Relaxed structures from a DFT study of the reaction In-O + HF → In-F + H-O of one molecule with one In-O bond in amorphous In2O3

They can include metastable forms, forms that only their symmetry keeps from distorting, and reference structures, such as a clean host or a free molecule. Many lattices were held, and may come from another functional. Learned potentials proposed many of the starting structures, and made any amorphous part.

A cell of the film after the reaction (1 F, 1 H, 42 In and 63 O atoms), relaxed in r2SCAN+rVV10:
107
Lattice="11.0326 0.1189 -0.1211 0.1202 11.4034 -0.1366 -0.1226 -0.1391 10.7845" pbc="T T T"
O 10.904 0.206 -0.105
In 10.414 7.004 0.044
O 9.829 3.205 0.159
O 6.245 4.318 0.438
O 3.795 2.85 0.49
In 2.26 4.328 0.544
In 5.04 6.266 0.465
In 0.671 9.651 0.473
In 7.911 2.921 0.597
F 8.437 0.471 0.692
O 1.414 7.506 0.676
O 4.269 11.326 0.712
O 6.922 10.035 1.089
O 6.844 7.13 1.182
O 9.833 9.013 1.183
In 0.106 1.792 1.257
O 4.228 8.155 1.328
O 6.397 1.746 1.564
O 9.491 6.233 1.689
O 3.813 5.288 2.024
In 5.012 3.294 2.144
O 1.049 3.791 2.177
O 1.792 9.84 2.263
In 8.678 10.673 2.311
H 6.812 1.326 2.398
O 8.499 3.721 2.541
In 2.309 7.798 2.483
In 5.994 8.754 2.53
O 1.624 1.203 2.609
O 10.028 0.887 2.668
In 7.453 5.601 2.664
In 3.429 0.038 2.811
In 10.582 5.027 2.963
In 9.706 7.966 3.146
O 4.131 1.972 3.486
O 7.862 8.999 3.526
O 0.56 6.887 3.6
O 7.53 0.765 3.687
O 5.929 4.378 3.734
O 5.931 7.004 3.736
O 5.112 10.294 3.708
In 2.164 2.867 3.831
In 0.728 11.127 3.766
In 9.083 2.277 4.074
In 4.22 5.776 4.126
O 10.281 9.814 4.058
O 8.77 6.297 4.213
O 3.172 7.636 4.345
O 10.563 3.797 4.583
O 2.369 4.83 4.649
O 2.634 11.067 4.579
In 5.938 0.546 4.989
O 10.408 0.919 5.304
In 7.237 7.505 5.286
In 3.774 9.487 5.356
In 1.295 7.094 5.611
In 9.329 10.653 5.744
O 2.234 2.246 5.814
O 8.158 3.188 5.786
In 6.219 4.115 5.891
O 5.463 2.183 6.138
In 9.602 4.906 6.222
O 4.574 5.355 6.234
O 1.952 8.943 6.333
O 5.441 8.343 6.42
O 8.193 8.927 6.431
O 10.487 6.846 6.518
O 4.89 10.959 6.451
O 7.461 5.849 6.561
O 7.506 0.235 6.68
In 2.452 4.25 6.704
In 0.513 1.649 6.921
In 3.767 1.339 7.132
O 0.414 3.757 7.326
O 2.302 6.247 7.308
In 6.522 9.975 7.486
O 10.467 10.306 7.5
In 4.446 6.938 7.634
In 7.791 2.265 7.668
In 9.632 8.291 7.865
O 1.95 0.489 7.997
O 9.856 1.701 8.143
In 1.485 9.839 8.088
O 3.245 3.109 8.197
O 6.297 3.808 8.193
O 8.965 4.308 8.256
In 7.396 5.552 8.663
O 3.252 8.157 8.874
O 8.249 9.743 9
O 4.64 1.121 9.248
In 10.679 3.547 9.162
In 9.249 0.088 9.344
In 1.821 6.676 9.327
O 5.84 6.805 9.296
O 0.244 8.202 9.317
O 5.694 9.734 9.433
In 4.784 3.33 9.536
O 8.694 7.073 9.459
O 7.416 1.448 9.583
O 3.43 5.328 9.998
O 2.145 10.302 10.025
In 2.699 0.973 10.133
O 0.518 5.198 10.149
O 1.209 2.402 10.389
In 7.284 8.434 10.388
In 3.91 9.308 10.472
In 5.973 0.17 10.692

A cell of the film after the reaction (1 F, 1 H, 42 In and 63 O atoms), relaxed in r2SCAN+rVV10:
107
Lattice="11.0114 0.0667 -0.1634 0.0667 11.1429 -0.1316 -0.1634 -0.1316 11.095" pbc="T T T"
O 8.025 2.744 -0.1
O 6.347 5.714 0.042
O 3.653 0.924 0.327
O 0.285 7.853 0.332
In 3.721 9.933 0.323
In 6.122 3.658 0.358
F 5.978 10.319 0.434
O 3.965 4.006 0.52
O 1.481 10.379 0.477
In 7.696 0.696 0.734
In 9.85 3.221 0.781
O 3.029 8.071 0.901
In 9.941 6.593 1.149
In 7.141 8.472 1.115
In 4.43 6.119 1.197
O 0.849 2.183 1.364
In 2.049 3.994 1.503
O 6.235 1.978 1.704
O 10.88 4.716 1.894
O 8.013 10.193 1.878
In 1.301 8.894 2
O 5.642 7.592 2.216
In 4.394 1.18 2.334
O 9.093 1.686 2.269
O 2.622 5.812 2.315
O 4.298 10.289 2.307
O 8.415 7.236 2.502
O 5.466 4.733 2.675
O 8.184 4.417 2.758
O 2.974 2.671 2.956
O 0.098 7.398 3.046
O 0.274 10.456 3.202
In 1.199 1.337 3.259
In 9.253 10.944 3.282
In 6.859 6.06 3.443
In 7.378 2.602 3.467
In 4.613 8.814 3.673
In 10.06 4.372 3.788
O 2.498 8.501 3.78
In 1.836 6.505 4.116
O 2.571 0.195 4.242
In 4.428 3.718 4.154
O 5.345 1.818 4.265
In 9.565 7.783 4.273
O 0.228 2.635 4.572
O 8.081 1.068 4.739
O 5.334 7.103 4.822
O 8.717 9.599 4.865
O 2.963 4.859 5.038
In 1.42 9.845 5.058
O 8.757 3.617 5.234
O 0.267 5.505 5.219
O 8.049 6.634 5.236
O 5.439 9.991 5.234
In 4.022 0.609 5.652
O 5.872 4.396 5.721
In 9.712 1.904 5.962
O -0.011 8.352 5.956
In 1.47 3.743 6.098
In 6.959 0.009 6.169
O 0.016 0.091 6.157
O 2.484 7.278 6.237
In 4.192 5.977 6.34
In 6.56 7.938 6.329
O 2.848 2.208 6.397
In 8.114 4.968 6.64
O 2.723 10.412 6.685
In 9.758 9.868 6.793
O 5.412 1.073 7.224
In 0.673 6.698 7.182
O 7.438 9.491 7.278
O 8.723 0.614 7.375
O 0.093 2.699 7.418
In 5.747 3.141 7.499
In 1.489 0.99 7.583
O 4.853 7.609 7.589
O 9.957 5.672 7.714
O 7.805 3.291 7.908
O 1.654 4.89 7.929
O 7.252 6.426 7.947
In 3.11 8.75 7.853
O 4.57 4.813 8.034
O 9.614 8.658 8.527
O 1.393 7.951 8.84
O 0.729 10.971 8.959
In -0.06 4.094 9.106
In 8.504 1.683 9.173
O 2.526 1.977 9.209
In 8.893 6.696 9.242
In 5.561 6.356 9.263
In 7.728 9.63 9.366
O 4.029 9.918 9.353
In 4.616 0.818 9.504
In 3.226 4.024 9.516
O 5.2 2.815 9.556
O 6.728 0.408 9.72
H 5.319 8.928 9.697
O 10.406 2.407 9.954
O 6.092 8.341 9.955
In 10.896 9.539 9.975
O 3.683 6.181 10.152
O 9.183 10.88 10.325
O 9.577 5.195 10.525
O 1.37 4.654 10.622
In 1.77 6.77 10.552
In 1.319 1.055 10.716
O 8.485 7.921 10.869
